Relaxed structures: SrAg2Se2

In SrAg2Se2, every Sr atom was replaced by Ca or Pb. Each began in the structure of SrAg2Se2, and the atoms and the lattice relaxed within its symmetry.

SrAg2Se2 (P-3m1), relaxed in LDA (SIESTA):
{"group": "P-3m1", "cell": {"a": 4.329, "c": 7.046}, "sites": [["Ag", "2d", "1/3", "2/3", 0.3808], ["Se", "2d", "1/3", "2/3", 0.7609], ["Sr", "1a", 0, 0, 0]]}

CaAg2Se2 (P-3m1), relaxed in LDA (SIESTA):
{"group": "P-3m1", "cell": {"a": 4.238, "c": 6.869}, "sites": [["Ag", "2d", "1/3", "2/3", 0.3852], ["Ca", "1a", 0, 0, 0], ["Se", "2d", "1/3", "2/3", 0.777]]}

PbAg2Se2 (P-3m1), relaxed in r2SCAN (our DFT code):
{"group": "P-3m1", "cell": {"a": 4.401, "c": 7.346}, "sites": [["Ag", "2d", "1/3", "2/3", 0.3888], ["Pb", "1a", 0, 0, 0], ["Se", "2d", "1/3", "2/3", 0.7618]]}

PbAg2Se2 (P-3m1), relaxed in PBEsol (our DFT code):
{"group": "P-3m1", "cell": {"a": 4.343, "c": 7.223}, "sites": [["Ag", "2d", "1/3", "2/3", 0.3863], ["Pb", "1a", 0, 0, 0], ["Se", "2d", "1/3", "2/3", 0.7601]]}

PbAg2Se2 (P-3m1), relaxed in LDA (SIESTA):
{"group": "P-3m1", "cell": {"a": 4.296, "c": 7.194}, "sites": [["Ag", "2d", "1/3", "2/3", 0.3905], ["Pb", "1a", 0, 0, 0], ["Se", "2d", "1/3", "2/3", 0.7618]]}

CaAg2Se2 (P-3m1), held on the lattice of SrAg2Se2, relaxed in r2SCAN (our DFT code):
{"group": "P-3m1", "cell": {"a": 4.441, "c": 7.273}, "sites": [["Ag", "2d", "1/3", "2/3", 0.3915], ["Ca", "1a", 0, 0, 0], ["Se", "2d", "1/3", "2/3", 0.7724]]}

CaAg2Se2 (P-3m1), held on the lattice of SrAg2Se2, relaxed in PBEsol (our DFT code):
{"group": "P-3m1", "cell": {"a": 4.381, "c": 7.126}, "sites": [["Ag", "2d", "1/3", "2/3", 0.3855], ["Ca", "1a", 0, 0, 0], ["Se", "2d", "1/3", "2/3", 0.7695]]}

CaAg2Se2 (P-3m1), held on the lattice of SrAg2Se2, relaxed in LDA (SIESTA):
{"group": "P-3m1", "cell": {"a": 4.329, "c": 7.046}, "sites": [["Ag", "2d", "1/3", "2/3", 0.3888], ["Ca", "1a", 0, 0, 0], ["Se", "2d", "1/3", "2/3", 0.7736]]}
